Relaxed structures from a DFT study of an adlayer of atomic I on Sc/Si-terminated ScSi(010) (axes c < a < b)

They can include metastable forms and reference structures, such as a clean host or a free molecule. Learned potentials proposed many of the starting structures, and made any amorphous part.

A slab (I4Sc32Si32), relaxed in rev-vdW-DF2 with the first 32 atoms held:
68
Lattice="10.8048 0 0 -0.896 10.7675 0 0 0 22.5" pbc="T T F"
Sc 0.619 0.673 6
Sc 6.022 0.673 6
Sc 3.096 3.365 6
Sc 8.499 3.365 6
Sc 0.171 6.057 6
Sc 5.574 6.057 6
Sc 2.648 8.749 6
Sc 8.051 8.749 6
Si 3.321 0.673 6.562
Si 8.723 0.673 6.562
Si 0.395 3.365 6.562
Si 5.798 3.365 6.562
Si 2.873 6.057 6.562
Si 8.275 6.057 6.562
Si -0.053 8.749 6.562
Si 5.35 8.749 6.562
Si 4.559 2.019 8.182
Si 9.961 2.019 8.182
Si 1.634 4.711 8.182
Si 7.036 4.711 8.182
Si 4.111 7.403 8.182
Si 9.514 7.403 8.182
Si 1.186 10.095 8.182
Si 6.588 10.095 8.182
Sc 1.858 2.019 8.744
Sc 7.26 2.019 8.744
Sc 4.335 4.711 8.744
Sc 9.738 4.711 8.744
Sc 1.41 7.403 8.744
Sc 6.812 7.403 8.744
Sc 3.887 10.095 8.744
Sc 9.289 10.095 8.744
Sc 9.999 1.985 10.948
Sc 6.999 4.746 10.948
Sc 4.096 7.417 10.918
Sc 1.201 10.082 10.918
Sc 4.577 2.06 10.951
Sc 1.617 4.671 10.951
Sc 9.475 7.383 10.951
Sc 6.628 10.116 10.951
Si 7.279 2.041 11.434
Si 9.719 4.691 11.434
Si 1.896 1.996 11.549
Si 4.297 4.735 11.549
Si 1.381 7.372 11.501
Si 6.786 7.44 11.549
Si 3.916 10.127 11.501
Si 9.316 10.059 11.549
Si 8.499 3.366 13.004
Si 2.649 8.749 13.003
Si 0.712 0.589 13.117
Si 6.106 0.766 13.06
Si 0.087 5.966 13.06
Si 5.482 6.142 13.117
Si 3.096 3.366 13.216
Si 8.051 8.749 13.216
Sc 8.812 0.742 13.747
Sc 0.335 3.271 13.747
Sc 5.858 3.46 13.747
Sc 8.186 5.989 13.747
Sc 3.44 0.606 13.762
Sc 2.753 6.125 13.762
Sc 0.025 8.636 13.762
Sc 5.272 8.863 13.762
I 10.037 1.95 16.144
I 6.961 4.781 16.144
I 1.252 7.233 16.118
I 4.046 10.266 16.117

A slab (I5Sc32Si32), relaxed in rev-vdW-DF2 with the first 32 atoms held:
69
Lattice="10.8048 0 0 -0.896 10.7675 0 0 0 22.5" pbc="T T F"
Sc 0.619 0.673 6
Sc 6.022 0.673 6
Sc 3.096 3.365 6
Sc 8.499 3.365 6
Sc 0.171 6.057 6
Sc 5.574 6.057 6
Sc 2.648 8.749 6
Sc 8.051 8.749 6
Si 3.321 0.673 6.562
Si 8.723 0.673 6.562
Si 0.395 3.365 6.562
Si 5.798 3.365 6.562
Si 2.873 6.057 6.562
Si 8.275 6.057 6.562
Si -0.053 8.749 6.562
Si 5.35 8.749 6.562
Si 4.559 2.019 8.182
Si 9.961 2.019 8.182
Si 1.634 4.711 8.182
Si 7.036 4.711 8.182
Si 4.111 7.403 8.182
Si 9.514 7.403 8.182
Si 1.186 10.095 8.182
Si 6.588 10.095 8.182
Sc 1.858 2.019 8.744
Sc 7.26 2.019 8.744
Sc 4.335 4.711 8.744
Sc 9.738 4.711 8.744
Sc 1.41 7.403 8.744
Sc 6.812 7.403 8.744
Sc 3.887 10.095 8.744
Sc 9.289 10.095 8.744
Sc 4.559 2.019 10.926
Sc 9.962 2.018 10.943
Sc 1.642 4.703 10.94
Sc 4.111 7.402 10.943
Sc 6.581 10.101 10.94
Sc 7.053 4.729 10.964
Sc 9.514 7.402 10.964
Sc 1.169 10.076 10.964
Si 1.852 2.005 11.508
Si 7.267 2.032 11.508
Si 4.349 4.718 11.508
Si 9.746 4.703 11.499
Si 1.418 7.394 11.499
Si 6.804 7.41 11.499
Si 3.874 10.087 11.508
Si 9.281 10.101 11.499
Si 0.573 0.682 13.115
Si 5.979 0.712 13.066
Si 3.14 3.325 13.066
Si 8.546 3.355 13.115
Si 0.156 6.07 13.056
Si 5.561 6.102 13.115
Si 2.662 8.702 13.115
Si 8.066 8.734 13.056
Sc 3.277 0.625 13.751
Sc 8.645 0.616 13.765
Sc 0.474 3.421 13.765
Sc 5.842 3.412 13.752
Sc 2.823 5.973 13.765
Sc 5.399 8.831 13.765
Sc 8.266 6.047 13.899
Sc -0.044 8.758 13.898
I 1.73 4.623 16.136
I 6.493 10.183 16.135
I 6.765 4.415 16.212
I 9.514 7.403 16.165
I 1.458 10.39 16.212

A slab (I5Sc32Si32), relaxed in rev-vdW-DF2 with the first 32 atoms held:
69
Lattice="10.8048 0 0 -0.896 10.7675 0 0 0 22.5" pbc="T T F"
Sc 0.619 0.673 6
Sc 6.022 0.673 6
Sc 3.096 3.365 6
Sc 8.499 3.365 6
Sc 0.171 6.057 6
Sc 5.574 6.057 6
Sc 2.648 8.749 6
Sc 8.051 8.749 6
Si 3.321 0.673 6.562
Si 8.723 0.673 6.562
Si 0.395 3.365 6.562
Si 5.798 3.365 6.562
Si 2.873 6.057 6.562
Si 8.275 6.057 6.562
Si -0.053 8.749 6.562
Si 5.35 8.749 6.562
Si 4.559 2.019 8.182
Si 9.961 2.019 8.182
Si 1.634 4.711 8.182
Si 7.036 4.711 8.182
Si 4.111 7.403 8.182
Si 9.514 7.403 8.182
Si 1.186 10.095 8.182
Si 6.588 10.095 8.182
Sc 1.858 2.019 8.744
Sc 7.26 2.019 8.744
Sc 4.335 4.711 8.744
Sc 9.738 4.711 8.744
Sc 1.41 7.403 8.744
Sc 6.812 7.403 8.744
Sc 3.887 10.095 8.744
Sc 9.289 10.095 8.744
Sc 1.605 4.703 10.934
Sc 4.115 7.431 10.934
Sc 9.508 7.373 10.934
Sc 1.214 10.1 10.934
Sc 9.957 1.974 10.962
Sc 4.562 2.062 10.963
Sc 6.992 4.703 10.962
Sc 6.631 10.101 10.963
Si 1.857 2.018 11.525
Si 7.26 2.018 11.463
Si 4.294 4.748 11.508
Si 9.706 4.676 11.473
Si 1.409 7.402 11.549
Si 6.811 7.402 11.525
Si 3.918 10.128 11.473
Si 9.33 10.056 11.508
Si 0.658 0.604 13.111
Si 6.058 0.712 13.058
Si 8.461 3.324 13.057
Si 3.057 3.432 13.111
Si 0.105 5.984 13.076
Si 5.502 6.089 13.111
Si 8.121 8.714 13.111
Si 2.714 8.82 13.076
Sc 3.383 0.747 13.758
Sc 0.331 3.29 13.758
Sc 8.205 5.986 13.758
Sc 2.775 6.145 13.778
Sc 0.044 8.659 13.778
Sc 5.418 8.817 13.758
Sc 8.756 0.642 13.907
Sc 5.764 3.395 13.907
I 1.41 7.403 16.128
I 4.319 1.926 16.176
I 10.199 2.112 16.177
I 7.109 4.956 16.177
I 6.516 9.847 16.176

A slab (I5Sc32Si32), relaxed in rev-vdW-DF2 with the first 32 atoms held:
69
Lattice="10.8048 0 0 -0.896 10.7675 0 0 0 22.5" pbc="T T F"
Sc 0.619 0.673 6
Sc 6.022 0.673 6
Sc 3.096 3.365 6
Sc 8.499 3.365 6
Sc 0.171 6.057 6
Sc 5.574 6.057 6
Sc 2.648 8.749 6
Sc 8.051 8.749 6
Si 3.321 0.673 6.562
Si 8.723 0.673 6.562
Si 0.395 3.365 6.562
Si 5.798 3.365 6.562
Si 2.873 6.057 6.562
Si 8.275 6.057 6.562
Si -0.053 8.749 6.562
Si 5.35 8.749 6.562
Si 4.559 2.019 8.182
Si 9.961 2.019 8.182
Si 1.634 4.711 8.182
Si 7.036 4.711 8.182
Si 4.111 7.403 8.182
Si 9.514 7.403 8.182
Si 1.186 10.095 8.182
Si 6.588 10.095 8.182
Sc 1.858 2.019 8.744
Sc 7.26 2.019 8.744
Sc 4.335 4.711 8.744
Sc 9.738 4.711 8.744
Sc 1.41 7.403 8.744
Sc 6.812 7.403 8.744
Sc 3.887 10.095 8.744
Sc 9.289 10.095 8.744
Sc 4.57 2.03 10.942
Sc 1.633 4.71 10.934
Sc 9.502 7.39 10.941
Sc 6.588 10.094 10.934
Sc 9.963 2.017 10.952
Sc 7.035 4.71 10.982
Sc 4.109 7.404 10.952
Sc 1.186 10.094 10.956
Si 1.85 2.011 11.51
Si 7.278 2.03 11.495
Si 4.344 4.729 11.495
Si 9.727 4.691 11.495
Si 1.417 7.41 11.509
Si 6.793 7.39 11.495
Si 3.88 10.086 11.51
Si 9.296 10.102 11.509
Si 6.022 0.7 13.029
Si 3.124 3.368 13.03
Si 0.142 6.053 13.028
Si 8.05 8.719 13.028
Si 8.517 3.348 13.131
Si 5.555 6.073 13.131
Si 0.611 0.68 13.17
Si 2.656 8.741 13.17
Sc 3.358 0.713 13.731
Sc -0.092 8.706 13.729
Sc 8.665 0.597 13.755
Sc 0.465 3.428 13.758
Sc 2.801 5.993 13.755
Sc 5.407 8.823 13.757
Sc 5.782 3.348 13.912
Sc 8.29 6.073 13.909
I 1.635 4.714 16.114
I 6.591 10.096 16.114
I 4.279 1.714 16.161
I 7.038 4.712 16.212
I 9.79 7.704 16.16

A slab (I6Sc32Si32), relaxed in rev-vdW-DF2 with the first 32 atoms held:
70
Lattice="10.8048 0 0 -0.896 10.7675 0 0 0 22.5" pbc="T T F"
Sc 0.619 0.673 6
Sc 6.022 0.673 6
Sc 3.096 3.365 6
Sc 8.499 3.365 6
Sc 0.171 6.057 6
Sc 5.574 6.057 6
Sc 2.648 8.749 6
Sc 8.051 8.749 6
Si 3.321 0.673 6.562
Si 8.723 0.673 6.562
Si 0.395 3.365 6.562
Si 5.798 3.365 6.562
Si 2.873 6.057 6.562
Si 8.275 6.057 6.562
Si -0.053 8.749 6.562
Si 5.35 8.749 6.562
Si 4.559 2.019 8.182
Si 9.961 2.019 8.182
Si 1.634 4.711 8.182
Si 7.036 4.711 8.182
Si 4.111 7.403 8.182
Si 9.514 7.403 8.182
Si 1.186 10.095 8.182
Si 6.588 10.095 8.182
Sc 1.858 2.019 8.744
Sc 7.26 2.019 8.744
Sc 4.335 4.711 8.744
Sc 9.738 4.711 8.744
Sc 1.41 7.403 8.744
Sc 6.812 7.403 8.744
Sc 3.887 10.095 8.744
Sc 9.289 10.095 8.744
Sc 1.186 10.094 10.934
Sc 6.588 10.094 10.934
Sc 4.581 2.029 10.956
Sc 9.984 2.029 10.956
Sc 1.633 4.71 10.97
Sc 7.036 4.71 10.97
Sc 4.088 7.391 10.956
Sc 9.491 7.391 10.957
Si 1.878 2.019 11.501
Si 7.281 2.019 11.501
Si 4.334 4.71 11.491
Si 9.737 4.71 11.491
Si 1.389 7.4 11.501
Si 6.791 7.4 11.501
Si 3.887 10.094 11.512
Si 9.289 10.094 11.512
Si 0.665 0.664 13.089
Si 6.068 0.664 13.089
Si 3.106 3.386 13.077
Si 8.508 3.386 13.077
Si 0.161 6.034 13.076
Si 5.563 6.034 13.076
Si 2.602 8.756 13.089
Si 8.004 8.756 13.088
Sc 3.378 0.709 13.758
Sc 8.78 0.709 13.758
Sc -0.111 8.71 13.758
Sc 5.292 8.71 13.758
Sc 0.397 3.337 13.922
Sc 5.799 3.337 13.921
Sc 2.87 6.083 13.922
Sc 8.272 6.083 13.922
I 4.402 1.652 16.185
I 9.804 1.652 16.185
I 1.633 4.71 16.18
I 7.034 4.709 16.18
I 4.266 7.764 16.184
I 9.667 7.764 16.184

A slab (I6Sc32Si32), relaxed in rev-vdW-DF2 with the first 32 atoms held:
70
Lattice="10.8048 0 0 -0.896 10.7675 0 0 0 22.5" pbc="T T F"
Sc 0.619 0.673 6
Sc 6.022 0.673 6
Sc 3.096 3.365 6
Sc 8.499 3.365 6
Sc 0.171 6.057 6
Sc 5.574 6.057 6
Sc 2.648 8.749 6
Sc 8.051 8.749 6
Si 3.321 0.673 6.562
Si 8.723 0.673 6.562
Si 0.395 3.365 6.562
Si 5.798 3.365 6.562
Si 2.873 6.057 6.562
Si 8.275 6.057 6.562
Si -0.053 8.749 6.562
Si 5.35 8.749 6.562
Si 4.559 2.019 8.182
Si 9.961 2.019 8.182
Si 1.634 4.711 8.182
Si 7.036 4.711 8.182
Si 4.111 7.403 8.182
Si 9.514 7.403 8.182
Si 1.186 10.095 8.182
Si 6.588 10.095 8.182
Sc 1.858 2.019 8.744
Sc 7.26 2.019 8.744
Sc 4.335 4.711 8.744
Sc 9.738 4.711 8.744
Sc 1.41 7.403 8.744
Sc 6.812 7.403 8.744
Sc 3.887 10.095 8.744
Sc 9.289 10.095 8.744
Sc 4.571 2.035 10.948
Sc 9.967 2.014 10.944
Sc 1.649 4.725 10.948
Sc 9.498 7.39 10.948
Sc 1.18 10.1 10.944
Sc 6.576 10.079 10.948
Sc 7.039 4.709 10.977
Sc 4.109 7.405 10.977
Si 1.86 2.022 11.518
Si 7.274 2.019 11.495
Si 4.349 4.727 11.493
Si 9.739 4.698 11.495
Si 1.409 7.417 11.495
Si 6.798 7.388 11.493
Si 3.873 10.095 11.495
Si 9.287 10.093 11.517
Si 6.022 0.673 13.043
Si 0.171 6.058 13.043
Si 3.127 3.398 13.058
Si 8.514 3.351 13.103
Si 5.574 6.057 13.102
Si 8.021 8.716 13.058
Si 2.633 8.763 13.103
Si 0.619 0.673 13.152
Sc 8.688 0.626 13.745
Sc 3.356 0.72 13.745
Sc 0.44 3.404 13.745
Sc -0.097 8.71 13.745
Sc 5.801 3.336 13.928
Sc 2.843 6.058 13.927
Sc 8.305 6.057 13.928
Sc 5.347 8.778 13.929
I 4.313 1.698 16.166
I 1.334 4.44 16.165
I 7.124 4.631 16.199
I 4.024 7.481 16.199
I 9.813 7.677 16.167
I 6.836 10.416 16.166

A slab (I7Sc32Si32), relaxed in rev-vdW-DF2 with the first 32 atoms held:
71
Lattice="10.8048 0 0 -0.896 10.7675 0 0 0 22.5" pbc="T T F"
Sc 0.619 0.673 6
Sc 6.022 0.673 6
Sc 3.096 3.365 6
Sc 8.499 3.365 6
Sc 0.171 6.057 6
Sc 5.574 6.057 6
Sc 2.648 8.749 6
Sc 8.051 8.749 6
Si 3.321 0.673 6.562
Si 8.723 0.673 6.562
Si 0.395 3.365 6.562
Si 5.798 3.365 6.562
Si 2.873 6.057 6.562
Si 8.275 6.057 6.562
Si -0.053 8.749 6.562
Si 5.35 8.749 6.562
Si 4.559 2.019 8.182
Si 9.961 2.019 8.182
Si 1.634 4.711 8.182
Si 7.036 4.711 8.182
Si 4.111 7.403 8.182
Si 9.514 7.403 8.182
Si 1.186 10.095 8.182
Si 6.588 10.095 8.182
Sc 1.858 2.019 8.744
Sc 7.26 2.019 8.744
Sc 4.335 4.711 8.744
Sc 9.738 4.711 8.744
Sc 1.41 7.403 8.744
Sc 6.812 7.403 8.744
Sc 3.887 10.095 8.744
Sc 9.289 10.095 8.744
Sc 7.017 4.689 10.948
Sc 9.513 7.4 10.926
Sc 1.204 10.113 10.948
Sc 4.558 2.016 10.979
Sc 9.961 2.016 10.966
Sc 1.625 4.716 10.975
Sc 4.11 7.4 10.965
Sc 6.596 10.084 10.975
Si 1.862 2.033 11.498
Si 7.256 2.001 11.498
Si 4.319 4.703 11.497
Si 9.724 4.712 11.501
Si 1.405 7.414 11.5
Si 6.817 7.388 11.501
Si 3.902 10.098 11.497
Si 9.302 10.089 11.5
Si 0.629 0.695 13.06
Si 6.026 0.667 13.094
Si 8.489 3.339 13.06
Si 3.092 3.367 13.094
Si 5.55 6.043 13.06
Si 0.146 6.079 13.08
Si 8.076 8.723 13.08
Si 2.671 8.759 13.06
Sc 8.234 6.01 13.753
Sc -0.012 8.792 13.754
Sc 8.742 0.646 13.924
Sc 3.306 0.656 13.934
Sc 0.375 3.387 13.925
Sc 5.808 3.376 13.934
Sc 2.846 6.072 13.924
Sc 5.374 8.729 13.924
I 9.961 2.018 16.148
I 4.111 7.403 16.147
I 4.558 2.017 16.194
I 1.434 4.894 16.169
I 7.309 5.006 16.167
I 0.911 9.795 16.171
I 6.789 9.909 16.169

A slab (I7Sc32Si32), relaxed in rev-vdW-DF2 with the first 32 atoms held:
71
Lattice="10.8048 0 0 -0.896 10.7675 0 0 0 22.5" pbc="T T F"
Sc 0.619 0.673 6
Sc 6.022 0.673 6
Sc 3.096 3.365 6
Sc 8.499 3.365 6
Sc 0.171 6.057 6
Sc 5.574 6.057 6
Sc 2.648 8.749 6
Sc 8.051 8.749 6
Si 3.321 0.673 6.562
Si 8.723 0.673 6.562
Si 0.395 3.365 6.562
Si 5.798 3.365 6.562
Si 2.873 6.057 6.562
Si 8.275 6.057 6.562
Si -0.053 8.749 6.562
Si 5.35 8.749 6.562
Si 4.559 2.019 8.182
Si 9.961 2.019 8.182
Si 1.634 4.711 8.182
Si 7.036 4.711 8.182
Si 4.111 7.403 8.182
Si 9.514 7.403 8.182
Si 1.186 10.095 8.182
Si 6.588 10.095 8.182
Sc 1.858 2.019 8.744
Sc 7.26 2.019 8.744
Sc 4.335 4.711 8.744
Sc 9.738 4.711 8.744
Sc 1.41 7.403 8.744
Sc 6.812 7.403 8.744
Sc 3.887 10.095 8.744
Sc 9.289 10.095 8.744
Sc 9.965 2.023 10.944
Sc 7.04 4.715 10.944
Sc 4.588 2.058 10.98
Sc 1.645 4.746 10.952
Sc 4.118 7.438 10.955
Sc 9.547 7.417 10.952
Sc 1.22 10.104 10.955
Sc 6.624 10.127 10.981
Si 1.87 2.041 11.447
Si 6.833 7.417 11.446
Si 7.274 2.034 11.53
Si 4.343 4.75 11.514
Si 9.748 4.722 11.463
Si 1.433 7.428 11.543
Si 9.327 10.106 11.514
Si 3.929 10.141 11.566
Si 0.669 0.691 13.043
Si 3.063 3.383 13.027
Si 5.588 6.108 13.043
Si 8.071 8.717 13.027
Si 8.517 3.384 13.061
Si 0.16 6.045 13.057
Si 2.667 8.77 13.103
Si 6.087 0.744 13.226
Sc 3.331 0.729 13.787
Sc 0.399 3.377 13.772
Sc 8.286 6.062 13.772
Sc 5.404 8.764 13.787
Sc 8.89 0.716 13.929
Sc 5.827 3.535 13.928
Sc 2.94 6.132 14.07
Sc 0.017 8.822 14.07
I 3.81 3.893 16.098
I 0.835 6.777 16.144
I 8.519 9.503 16.098
I 10.187 2.387 16.167
I 7.385 4.964 16.167
I 4.545 7.806 16.224
I 1.553 10.559 16.224

A slab (I8Sc32Si32), relaxed in rev-vdW-DF2 with the first 32 atoms held:
72
Lattice="10.8048 0 0 -0.896 10.7675 0 0 0 22.5" pbc="T T F"
Sc 0.619 0.673 6
Sc 6.022 0.673 6
Sc 3.096 3.365 6
Sc 8.499 3.365 6
Sc 0.171 6.057 6
Sc 5.574 6.057 6
Sc 2.648 8.749 6
Sc 8.051 8.749 6
Si 3.321 0.673 6.562
Si 8.723 0.673 6.562
Si 0.395 3.365 6.562
Si 5.798 3.365 6.562
Si 2.873 6.057 6.562
Si 8.275 6.057 6.562
Si -0.053 8.749 6.562
Si 5.35 8.749 6.562
Si 4.559 2.019 8.182
Si 9.961 2.019 8.182
Si 1.634 4.711 8.182
Si 7.036 4.711 8.182
Si 4.111 7.403 8.182
Si 9.514 7.403 8.182
Si 1.186 10.095 8.182
Si 6.588 10.095 8.182
Sc 1.858 2.019 8.744
Sc 7.26 2.019 8.744
Sc 4.335 4.711 8.744
Sc 9.738 4.711 8.744
Sc 1.41 7.403 8.744
Sc 6.812 7.403 8.744
Sc 3.887 10.095 8.744
Sc 9.289 10.095 8.744
Sc 4.563 2.015 10.966
Sc 9.957 2.023 10.967
Sc 1.638 4.707 10.966
Sc 7.032 4.715 10.967
Sc 4.107 7.406 10.966
Sc 9.518 7.399 10.966
Sc 1.182 10.098 10.967
Sc 6.592 10.091 10.966
Si 1.858 2.019 11.496
Si 7.26 2.019 11.496
Si 4.335 4.711 11.496
Si 9.738 4.711 11.496
Si 1.41 7.403 11.496
Si 6.812 7.403 11.496
Si 3.887 10.095 11.496
Si 9.289 10.095 11.496
Si 0.611 0.681 13.062
Si 6.031 0.664 13.063
Si 3.106 3.356 13.062
Si 8.49 3.373 13.063
Si 0.181 6.048 13.063
Si 5.565 6.065 13.062
Si 8.06 8.74 13.062
Si 2.639 8.757 13.063
Sc 3.321 0.673 13.925
Sc 8.723 0.673 13.926
Sc 0.396 3.365 13.926
Sc 5.798 3.365 13.926
Sc 2.873 6.057 13.925
Sc 8.275 6.057 13.925
Sc -0.053 8.748 13.926
Sc 5.35 8.748 13.925
I 4.789 1.808 16.146
I 9.732 2.228 16.146
I 1.862 4.499 16.146
I 6.809 4.921 16.146
I 9.743 7.192 16.146
I 3.88 7.614 16.146
I 6.817 9.883 16.146
I 0.956 10.306 16.146

A slab (I8Sc32Si32), relaxed in rev-vdW-DF2 with the first 32 atoms held:
72
Lattice="10.8048 0 0 -0.896 10.7675 0 0 0 22.5" pbc="T T F"
Sc 0.619 0.673 6
Sc 6.022 0.673 6
Sc 3.096 3.365 6
Sc 8.499 3.365 6
Sc 0.171 6.057 6
Sc 5.574 6.057 6
Sc 2.648 8.749 6
Sc 8.051 8.749 6
Si 3.321 0.673 6.562
Si 8.723 0.673 6.562
Si 0.395 3.365 6.562
Si 5.798 3.365 6.562
Si 2.873 6.057 6.562
Si 8.275 6.057 6.562
Si -0.053 8.749 6.562
Si 5.35 8.749 6.562
Si 4.559 2.019 8.182
Si 9.961 2.019 8.182
Si 1.634 4.711 8.182
Si 7.036 4.711 8.182
Si 4.111 7.403 8.182
Si 9.514 7.403 8.182
Si 1.186 10.095 8.182
Si 6.588 10.095 8.182
Sc 1.858 2.019 8.744
Sc 7.26 2.019 8.744
Sc 4.335 4.711 8.744
Sc 9.738 4.711 8.744
Sc 1.41 7.403 8.744
Sc 6.812 7.403 8.744
Sc 3.887 10.095 8.744
Sc 9.289 10.095 8.744
Sc 4.564 2.015 10.967
Sc 9.957 2.023 10.967
Sc 1.638 4.707 10.967
Sc 7.032 4.715 10.967
Sc 4.107 7.407 10.967
Sc 9.518 7.399 10.967
Sc 1.181 10.099 10.967
Sc 6.593 10.091 10.967
Si 1.858 2.019 11.496
Si 7.26 2.019 11.496
Si 4.335 4.711 11.496
Si 9.737 4.711 11.496
Si 1.41 7.403 11.496
Si 6.812 7.403 11.496
Si 3.887 10.095 11.496
Si 9.289 10.095 11.496
Si 0.61 0.682 13.063
Si 6.031 0.664 13.063
Si 3.106 3.356 13.063
Si 8.489 3.374 13.063
Si 0.181 6.048 13.063
Si 5.564 6.066 13.063
Si 8.061 8.74 13.063
Si 2.639 8.758 13.063
Sc 3.321 0.673 13.926
Sc 8.723 0.673 13.926
Sc 0.395 3.365 13.926
Sc 5.798 3.365 13.926
Sc 2.873 6.057 13.926
Sc 8.275 6.057 13.926
Sc -0.053 8.749 13.926
Sc 5.35 8.749 13.926
I 4.791 1.805 16.148
I 9.73 2.232 16.148
I 1.866 4.497 16.148
I 6.805 4.924 16.148
I 9.746 7.189 16.148
I 3.88 7.616 16.148
I 6.821 9.881 16.148
I 0.954 10.308 16.148

A slab (I9Sc32Si32), relaxed in rev-vdW-DF2 with the first 32 atoms held:
73
Lattice="10.8048 0 0 -0.896 10.7675 0 0 0 22.5" pbc="T T F"
Sc 0.619 0.673 6
Sc 6.022 0.673 6
Sc 3.096 3.365 6
Sc 8.499 3.365 6
Sc 0.171 6.057 6
Sc 5.574 6.057 6
Sc 2.648 8.749 6
Sc 8.051 8.749 6
Si 3.321 0.673 6.562
Si 8.723 0.673 6.562
Si 0.395 3.365 6.562
Si 5.798 3.365 6.562
Si 2.873 6.057 6.562
Si 8.275 6.057 6.562
Si -0.053 8.749 6.562
Si 5.35 8.749 6.562
Si 4.559 2.019 8.182
Si 9.961 2.019 8.182
Si 1.634 4.711 8.182
Si 7.036 4.711 8.182
Si 4.111 7.403 8.182
Si 9.514 7.403 8.182
Si 1.186 10.095 8.182
Si 6.588 10.095 8.182
Sc 1.858 2.019 8.744
Sc 7.26 2.019 8.744
Sc 4.335 4.711 8.744
Sc 9.738 4.711 8.744
Sc 1.41 7.403 8.744
Sc 6.812 7.403 8.744
Sc 3.887 10.095 8.744
Sc 9.289 10.095 8.744
Sc 9.959 2.017 10.914
Sc 6.59 10.097 10.914
Sc 4.558 2.033 10.973
Sc 1.635 4.712 10.973
Sc 7.023 4.71 10.973
Sc 4.11 7.401 10.973
Sc 9.527 7.404 10.974
Sc 1.186 10.081 10.974
Si 1.859 2.01 11.491
Si 7.26 2.019 11.455
Si 9.729 4.712 11.491
Si 6.821 7.402 11.491
Si 3.885 10.103 11.491
Si 9.289 10.095 11.455
Si 4.333 4.713 11.573
Si 1.412 7.4 11.572
Si 0.607 0.647 13.039
Si 6.033 0.699 13.038
Si 8.474 3.351 13.038
Si 8.075 8.762 13.039
Si 3.059 3.32 13.104
Si 0.13 6.015 13.104
Si 5.616 6.098 13.104
Si 2.686 8.794 13.104
Sc 8.722 0.673 13.72
Sc 0.355 3.322 13.803
Sc 5.389 8.792 13.803
Sc 3.321 0.673 13.951
Sc 2.872 6.056 13.963
Sc 8.275 6.056 13.951
Sc 5.787 3.375 14.118
Sc -0.04 8.737 14.118
I 4.163 4.872 16.101
I 1.585 7.243 16.101
I 4.921 1.483 16.173
I 7.604 4.394 16.172
I 8.949 7.717 16.172
I 0.826 10.631 16.173
I 8.724 0.674 16.372
I 0.605 3.589 16.457
I 5.144 8.527 16.457

A slab (I9Sc32Si32), relaxed in rev-vdW-DF2 with the first 32 atoms held:
73
Lattice="10.8048 0 0 -0.896 10.7675 0 0 0 22.5" pbc="T T F"
Sc 0.619 0.673 6
Sc 6.022 0.673 6
Sc 3.096 3.365 6
Sc 8.499 3.365 6
Sc 0.171 6.057 6
Sc 5.574 6.057 6
Sc 2.648 8.749 6
Sc 8.051 8.749 6
Si 3.321 0.673 6.562
Si 8.723 0.673 6.562
Si 0.395 3.365 6.562
Si 5.798 3.365 6.562
Si 2.873 6.057 6.562
Si 8.275 6.057 6.562
Si -0.053 8.749 6.562
Si 5.35 8.749 6.562
Si 4.559 2.019 8.182
Si 9.961 2.019 8.182
Si 1.634 4.711 8.182
Si 7.036 4.711 8.182
Si 4.111 7.403 8.182
Si 9.514 7.403 8.182
Si 1.186 10.095 8.182
Si 6.588 10.095 8.182
Sc 1.858 2.019 8.744
Sc 7.26 2.019 8.744
Sc 4.335 4.711 8.744
Sc 9.738 4.711 8.744
Sc 1.41 7.403 8.744
Sc 6.812 7.403 8.744
Sc 3.887 10.095 8.744
Sc 9.289 10.095 8.744
Sc 7.036 4.711 10.942
Sc 6.588 10.095 10.913
Sc 4.535 2.01 10.966
Sc 9.951 2.018 10.951
Sc 1.633 4.71 10.984
Sc 4.12 7.403 10.95
Sc 9.537 7.411 10.966
Sc 1.186 10.095 10.988
Si 7.233 2.003 11.434
Si 6.839 7.419 11.432
Si 4.348 4.707 11.527
Si 9.723 4.713 11.531
Si 3.874 10.084 11.494
Si 9.303 10.106 11.495
Si 1.839 2.017 11.552
Si 1.428 7.404 11.552
Si 6.005 0.673 13.03
Si 8.41 3.311 13.026
Si 5.66 6.111 13.02
Si 8.067 8.747 13.03
Si 0.595 0.649 13.117
Si 3.096 3.38 13.081
Si 0.171 6.042 13.084
Si 2.674 8.773 13.117
Sc 8.687 0.658 13.771
Sc 5.385 8.761 13.77
Sc 5.764 3.344 13.908
Sc 8.306 6.079 13.913
Sc 0.283 3.377 13.958
Sc 2.98 6.041 13.956
Sc 3.283 0.738 14.133
Sc -0.01 8.687 14.136
I 9.134 4.324 16.032
I 4.959 5.122 16.023
I 5.196 1.633 16.15
I 1.714 2.788 16.213
I 1.568 6.663 16.213
I 8.882 7.809 16.15
I 1.188 10.106 16.33
I 9.053 0.663 16.428
I 5.045 8.796 16.428
